Relaxed structures: AgIn2AsTe2

In AgIn2AsTe2, every In atom was replaced by Al or Ga. Each began in the structure of AgIn2AsTe2, and the atoms and the lattice relaxed within its symmetry.

AgIn2AsTe2 (I-4m2), relaxed in PBEsol (VASP):
{"group": "I-4m2", "cell": {"a": 4.438, "c": 19.118}, "sites": [["Ag", "2a", 0, 0, 0], ["As", "2c", 0, 0.5, 0.25], ["In", "4e", 0, 0, 0.3268], ["Te", "4f", 0, 0.5, 0.583]]}

AgIn2AsTe2 (I-4m2), relaxed in LDA (GPAW):
{"group": "I-4m2", "cell": {"a": 4.38, "c": 18.818}, "sites": [["Ag", "2a", 0, 0, 0], ["As", "2c", 0, 0.5, 0.25], ["In", "4e", 0, 0, 0.327], ["Te", "4f", 0, 0.5, 0.5825]]}

AgAl2AsTe2 (I-4m2), relaxed in PBEsol (VASP):
{"group": "I-4m2", "cell": {"a": 4.192, "c": 18.751}, "sites": [["Ag", "2a", 0, 0, 0], ["Al", "4e", 0, 0, 0.3224], ["As", "2c", 0, 0.5, 0.25], ["Te", "4f", 0, 0.5, 0.5928]]}

AgGa2AsTe2 (I-4m2), relaxed in LDA (GPAW):
{"group": "I-4m2", "cell": {"a": 4.158, "c": 18.416}, "sites": [["Ag", "2a", 0, 0, 0], ["As", "2c", 0, 0.5, 0.25], ["Ga", "4e", 0, 0, 0.323], ["Te", "4f", 0, 0.5, 0.5912]]}

AgGa2AsTe2 (I-4m2), held on the lattice of AgIn2AsTe2, relaxed in r2SCAN (VASP):
{"group": "I-4m2", "cell": {"a": 4.455, "c": 19.416}, "sites": [["Ag", "2a", 0, 0, 0], ["As", "2c", 0, 0.5, 0.25], ["Ga", "4e", 0, 0, 0.3212], ["Te", "4f", 0, 0.5, 0.5955]]}

AgGa2AsTe2 (I-4m2), held on the lattice of AgIn2AsTe2, relaxed in PBEsol (VASP):
{"group": "I-4m2", "cell": {"a": 4.438, "c": 19.118}, "sites": [["Ag", "2a", 0, 0, 0], ["As", "2c", 0, 0.5, 0.25], ["Ga", "4e", 0, 0, 0.3225], ["Te", "4f", 0, 0.5, 0.5923]]}
